Relaxed point defects in Cs2Na2Si11SnAs10P2 (Pm)

Each is one defect in a periodic cell, named by the atoms that it adds and removes. Nearby atoms may have rearranged, and its site needn't be the most stable one. Unless it was free, the lattice is the bulk crystal's, which may come from another functional.

One Si vacancy (As30Cs6Na6P6Si32Sn3), relaxed in r2SCAN:
83
Lattice="-10.1114 0 0.0368 -17.0156 0 -10.5292 0 -21.9362 0" pbc="T T T"
Si -25.844 -0.1 -10.462
Si -25.925 -10.973 -10.381
Si -25.915 -7.323 -10.203
Si -25.938 -18.33 -10.104
Si -25.922 -14.641 -10.085
Si -22.884 -1.864 -10.034
As -19.075 -20.164 -9.869
Si -22.903 -20.089 -9.925
Si -22.89 -5.491 -9.893
As -19.075 -5.464 -9.9
As -19.077 -1.84 -9.949
Si -22.935 -16.489 -9.757
As -19.1 -16.477 -9.813
Si -22.893 -12.823 -9.796
As -19.094 -12.786 -9.796
Si -22.892 -9.133 -9.847
As -19.087 -9.128 -9.835
As -22.728 -3.618 -8.468
As -22.915 -0.047 -8.52
As -22.711 -10.955 -8.354
As -22.892 -7.288 -8.353
As -22.807 -18.367 -8.321
As -22.893 -14.637 -8.264
As -15.245 -21.756 -8.181
Sn -15.278 -3.534 -8.021
Sn -15.256 -10.939 -7.923
Si -15.199 -7.262 -7.936
Si -15.2 -14.638 -7.823
Sn -15.357 -18.632 -7.539
Cs -19.426 -18.022 -6.491
As -15.81 -5.523 -6.527
Cs -19.329 -3.654 -6.524
As -15.815 -1.518 -6.534
As -15.74 -16.313 -6.35
As -15.8 -12.9 -6.413
Cs -19.319 -11.012 -6.425
As -15.778 -8.933 -6.447
Na -13.225 -0.066 -5.497
Na -13.364 -7.323 -5.343
Na -13.555 -3.707 -5.284
Na -13.423 -17.938 -5.171
Na -13.407 -14.504 -5.239
Na -13.589 -10.932 -5.17
Cs -7.896 -21.75 -4.113
Cs -7.912 -7.315 -4.06
P -11.291 -1.826 -3.951
P -11.303 -20.071 -3.915
Cs -7.824 -14.661 -3.916
P -11.308 -9.17 -3.872
P -11.287 -5.522 -3.935
P -11.241 -16.428 -3.802
P -11.298 -12.81 -3.825
Si -11.823 -21.924 -2.723
Si -11.814 -7.33 -2.663
Si -11.826 -3.677 -2.746
Si -11.788 -18.271 -2.611
Si -11.806 -14.622 -2.569
Si -11.847 -10.982 -2.626
As -4.097 -21.918 -2.323
As -4.091 -7.33 -2.256
As -4.109 -3.683 -2.316
As -4.084 -18.263 -2.214
As -4.09 -14.642 -2.172
As -4.137 -10.985 -2.185
As -7.716 -1.891 -1.045
Si -3.987 -1.83 -0.856
As -7.825 -20.062 -0.815
Si -4 -20.126 -0.765
As -7.783 -9.117 -0.792
As -7.79 -5.547 -0.817
Si -4.012 -5.49 -0.777
Si -4.051 -16.466 -0.66
As -7.795 -12.867 -0.72
Si -4.023 -12.813 -0.677
Si -4.015 -9.131 -0.72
As -7.851 -16.485 -0.636
Si -1.042 -3.665 -0.546
Si -1.002 -0.015 -0.507
Si -1.01 -18.298 -0.391
Si -1.058 -10.972 -0.424
Si -1.016 -7.319 -0.428
Si -1.019 -14.63 -0.332
Si -8.896 -3.642 0.024
